Relaxed point defects in PmI3 (P63/mmc)

Each is one defect in a periodic cell, named by the atoms that it adds and removes. Nearby atoms may have rearranged, and its site needn't be the most stable one. Unless it was free, the lattice is the bulk crystal's, which may come from another functional.

Zr in place of one Pm atom (I36Pm11Zr, charge -1), relaxed in r2SCAN+rVV10:
48
Lattice="5.2862 -9.156 0 -5.2862 -9.156 0 0 0 -24.5275" pbc="T T T"
Zr 0.003 -12.165 -23.493
I -2.035 -7.261 -23.505
I 2.049 -7.244 -23.505
I -0.006 -3.718 -23.502
I 0.012 -14.474 -21.639
I -2.007 -11.023 -21.634
I 2.001 -11.009 -21.632
Pm 0.003 -6.082 -21.49
Pm 0.001 -12.165 -19.639
I -2.042 -7.273 -19.452
I 2.051 -7.266 -19.45
I 0 -3.726 -19.441
I 0.004 -14.531 -17.504
I -2.03 -11.005 -17.48
I 2.031 -11.006 -17.48
Pm 0.001 -6.095 -17.43
Pm 0 -12.196 -15.476
I -2.033 -7.267 -15.36
I 2.033 -7.268 -15.359
I 0 -3.752 -15.356
I -0.001 -14.533 -13.335
I -2.012 -11.042 -13.321
I 2.012 -11.042 -13.321
Pm 0 -6.099 -13.314
Pm 0 -12.213 -11.241
I -2.028 -7.273 -11.244
I 2.028 -7.27 -11.243
I 0 -3.759 -11.241
I -2.013 -11.044 -9.154
I 2.012 -11.043 -9.155
Pm -0.001 -6.102 -9.173
I 0 -14.532 -9.144
I -2.031 -7.273 -7.126
I 2.03 -7.271 -7.125
I -0.001 -3.755 -7.131
Pm 0.001 -12.197 -7.007
Pm -0.002 -6.096 -5.053
I 0.001 -14.533 -4.986
I -2.03 -11.012 -4.999
I 2.033 -11.009 -5.002
I -2.043 -7.273 -3.028
I 2.047 -7.265 -3.031
I -0.004 -3.725 -3.041
Pm 0.004 -12.172 -2.846
Pm 0.001 -6.08 -0.991
I 0.009 -14.471 -0.845
I -1.999 -11.031 -0.847
I 1.998 -11.02 -0.845

Zr in place of one Pm atom (I36Pm11Zr, atomic moments summing to 0.6 μB), relaxed in r2SCAN+rVV10:
48
Lattice="5.2862 -9.156 0 -5.2862 -9.156 0 0 0 -24.5275" pbc="T T T"
Zr -0.001 -12.215 -23.502
I -2.017 -7.293 -23.508
I 2.045 -7.254 -23.506
I -0.021 -3.748 -23.506
I 0.025 -14.498 -21.613
I -1.992 -11.097 -21.617
I 1.962 -11.05 -21.616
Pm 0.002 -6.099 -21.472
Pm -0.001 -12.212 -19.534
I -2.033 -7.293 -19.443
I 2.047 -7.272 -19.442
I -0.014 -3.745 -19.438
I 0.008 -14.553 -17.458
I -2.031 -11.043 -17.46
I 2.023 -11.031 -17.461
Pm 0 -6.105 -17.39
Pm 0 -12.208 -15.395
I -2.028 -7.284 -15.348
I 2.034 -7.276 -15.349
I -0.004 -3.759 -15.347
I 0.002 -14.547 -13.311
I -2.023 -11.038 -13.311
I 2.025 -11.037 -13.313
Pm 0.001 -6.106 -13.292
Pm 0.001 -12.208 -11.241
I -2.035 -7.278 -11.244
I 2.036 -7.281 -11.243
I 0.001 -3.755 -11.245
I 0.001 -14.548 -9.171
I -2.025 -11.038 -9.171
I 2.026 -11.038 -9.169
Pm 0 -6.104 -9.196
Pm 0 -12.209 -7.089
I -2.033 -7.28 -7.14
I 2.034 -7.279 -7.141
I -0.001 -3.756 -7.141
Pm 0.001 -6.104 -5.099
I 0.005 -14.553 -5.027
I -2.03 -11.04 -5.026
I 2.025 -11.033 -5.026
I -2.029 -7.291 -3.042
I 2.045 -7.271 -3.044
I -0.007 -3.746 -3.048
Pm -0.001 -12.212 -2.95
Pm 0.003 -6.097 -1.013
I 0.02 -14.497 -0.865
I -1.987 -11.09 -0.862
I 1.965 -11.06 -0.863
